Relaxed surfaces of CrNb3S6 (P6322)

Miller indices refer to the conventional cell with roughly a = 5.8 Å, c = 12.2 Å. A slab's termination, or an adsorbate's site, needn't be the most stable one. Unless it was free, the lattice is the bulk crystal's, which may come from another functional.

A (0001) slab with H added as an adsorbate (4 Cr, 1 H, 12 Nb and 24 S atoms, net moment 12.2 μB), relaxed in r2SCAN with the first 27 atoms held:
41
Lattice="5.7863 0 0 0 10.0221 0 0 0 26.9862" pbc="T T F"
Cr 5.763 6.684 6.347
S 1.952 6.666 7.639
S 1.921 0.024 7.659
S 4.823 1.66 7.671
S 1.945 3.327 7.659
S 4.797 4.979 7.655
S 4.814 8.398 7.655
Nb 0.021 0.015 9.24
Nb 2.895 1.67 9.236
Nb 0.026 3.321 9.195
Nb 2.872 4.996 9.236
Nb 2.865 8.369 9.19
Nb 5.784 6.683 9.269
S 1.938 0.002 10.806
S 4.829 1.681 10.798
S 1.927 3.335 10.808
S 4.82 4.989 10.78
S 1.936 6.686 10.788
S 4.804 8.362 10.778
Cr 5.783 3.34 12.247
Cr 2.897 8.351 12.239
S 0.957 1.675 13.698
S 3.875 3.351 13.708
S 0.955 5.013 13.681
S 3.851 6.692 13.688
S 0.966 8.346 13.679
S 3.86 10 13.706
Nb 2.894 1.671 15.214
Nb 2.87 5.024 15.249
Nb 0.031 3.348 15.299
Nb 5.784 6.681 15.253
Nb 2.865 8.337 15.293
Nb 0.024 10.016 15.255
S 3.853 3.365 16.823
S 0.967 5.034 16.825
S 3.855 6.672 16.812
S 0.946 8.339 16.826
S 3.873 10.012 16.826
S 0.978 1.657 16.854
Cr 3.015 1.675 18.219
H 4.082 1.683 19.45

A (0001) slab with NH2 added as an adsorbate (4 Cr, 2 H, 1 N, 12 Nb and 24 S atoms, net moment 12 μB), relaxed in r2SCAN with the first 27 atoms held:
43
Lattice="5.7863 0 0 0 10.0221 0 0 0 26.9862" pbc="T T F"
Cr 5.763 6.684 6.347
S 1.952 6.666 7.639
S 1.921 0.024 7.659
S 4.823 1.66 7.671
S 1.945 3.327 7.659
S 4.797 4.979 7.655
S 4.814 8.398 7.655
Nb 0.021 0.015 9.24
Nb 2.895 1.67 9.236
Nb 0.026 3.321 9.195
Nb 2.872 4.996 9.236
Nb 2.865 8.369 9.19
Nb 5.784 6.683 9.269
S 1.938 0.002 10.806
S 4.829 1.681 10.798
S 1.927 3.335 10.808
S 4.82 4.989 10.78
S 1.936 6.686 10.788
S 4.804 8.362 10.778
Cr 5.783 3.34 12.247
Cr 2.897 8.351 12.239
S 0.957 1.675 13.698
S 3.875 3.351 13.708
S 0.955 5.013 13.681
S 3.851 6.692 13.688
S 0.966 8.346 13.679
S 3.86 10 13.706
Nb 2.906 1.68 15.245
Nb 2.884 5.015 15.249
Nb 5.771 6.667 15.244
Nb 0.018 10.014 15.241
Nb 5.77 3.37 15.299
Nb 2.905 8.332 15.286
S 0.964 1.707 16.822
S 3.833 3.353 16.824
S 0.966 5.03 16.818
S 3.858 6.657 16.819
S 0.954 8.295 16.854
S 3.912 10.018 16.858
Cr 1.917 0.021 18.032
N 1.673 0.468 19.781
H 1.198 1.303 20.099
H 2.004 9.951 20.573

A (0001) slab (4 Cr, 12 Nb and 24 S atoms, net moment 12.9 μB), relaxed in r2SCAN with the first 27 atoms held:
40
Lattice="5.7863 0 0 0 10.0221 0 0 0 26.9862" pbc="T T F"
Cr 5.763 6.684 6.347
S 1.952 6.666 7.639
S 1.921 0.024 7.659
S 4.823 1.66 7.671
S 1.945 3.327 7.659
S 4.797 4.979 7.655
S 4.814 8.398 7.655
Nb 0.021 0.015 9.24
Nb 2.895 1.67 9.236
Nb 0.026 3.321 9.195
Nb 2.872 4.996 9.236
Nb 2.865 8.369 9.19
Nb 5.784 6.683 9.269
S 1.938 0.002 10.806
S 4.829 1.681 10.798
S 1.927 3.335 10.808
S 4.82 4.989 10.78
S 1.936 6.686 10.788
S 4.804 8.362 10.778
Cr 5.783 3.34 12.247
Cr 2.897 8.351 12.239
S 0.957 1.675 13.698
S 3.875 3.351 13.708
S 0.955 5.013 13.681
S 3.851 6.692 13.688
S 0.966 8.346 13.679
S 3.86 10 13.706
Nb 2.883 5.017 15.246
Nb 5.763 6.65 15.241
Nb 0.041 10.02 15.248
Nb 2.896 1.68 15.255
Nb 5.768 3.381 15.293
Nb 2.895 8.339 15.297
S 3.972 0.004 16.834
S 0.94 1.752 16.84
S 3.833 3.361 16.823
S 0.964 5.028 16.821
S 3.852 6.653 16.82
S 0.921 8.251 16.838
Cr 1.946 10.012 17.847
